Relaxed crystal structures

NaLiTeS3 (P21/c), relaxed in r2SCAN:
{"group": "P2_1/c", "cell": {"a": 5.675, "b": 11.882, "c": 8.169, "beta": 87.2}, "sites": [["Na", "4e", 0.2386, 0.4233, 0.1365], ["Li", "4e", 0.2528, 0.7746, 0.1482], ["Te", "4e", 0.2863, 0.094, 0.1761], ["S", "4e", 0.7008, 0.1151, 0.1331], ["S", "4e", 0.2627, 0.9339, 0.3478], ["S", "4e", 0.2091, 0.2392, 0.3705]]}

ZnGa2TeS3 (P1), relaxed in r2SCAN:
{"group": "P1", "cell": {"a": 5.563, "b": 5.488, "c": 6.732, "alpha": 113.81, "beta": 117.08, "gamma": 87.99}, "sites": [["Zn", "1a", 0.964, 0.964, 0.975], ["Ga", "1a", 0.4863, 0.487, 0.9809], ["Ga", "1a", 0.2227, 0.7486, 0.4987], ["Te", "1a", 0.403, 0.3468, 0.2726], ["S", "1a", 0.8478, 0.8485, 0.226], ["S", "1a", 0.1088, 0.6101, 0.7307], ["S", "1a", 0.5846, 0.1083, 0.7315]]}

LiGaSiTeS3 (P1), relaxed in r2SCAN:
{"group": "P1", "cell": {"a": 5.953, "b": 5.588, "c": 6.572, "alpha": 115.23, "beta": 120.21, "gamma": 89.56}, "sites": [["Li", "1a", 0.964, 0.964, 0.975], ["Si", "1a", 0.5175, 0.5297, 1.0191], ["Ga", "1a", 0.2476, 0.7806, 0.5299], ["Te", "1a", 0.4332, 0.408, 0.3053], ["S", "1a", 0.8631, 0.872, 0.2636], ["S", "1a", 0.1723, 0.6268, 0.7709], ["S", "1a", 0.5906, 0.1747, 0.7822]]}

Li2Ga2SiTe2S4 (I-42d), relaxed in r2SCAN:
{"group": "I-42d", "cell": {"a": 6.012, "c": 29.42}, "sites": [["Li", "8c", 0, 0, 0.1904], ["Ga", "8c", 0, 0, 0.3269], ["Si", "4a", 0, 0, 0], ["Te", "8d", 0.7576, 0.25, 0.125], ["S", "16e", 0.2499, 0.1986, 0.0321]]}

Li3Ga3SiTe4S4 (P-4), relaxed in r2SCAN:
{"group": "P-4", "cell": {"a": 6.127, "c": 10.171}, "sites": [["Li", "2g", 0, 0.5, 0.1352], ["Li", "1b", 0, 0, 0.5], ["Ga", "2g", 0, 0.5, 0.7756], ["Ga", "1d", 0.5, 0.5, 0.5], ["Si", "1a", 0, 0, 0], ["Te", "4h", 0.7539, 0.2711, 0.3459], ["S", "4h", 0.254, 0.1879, 0.0897]]}
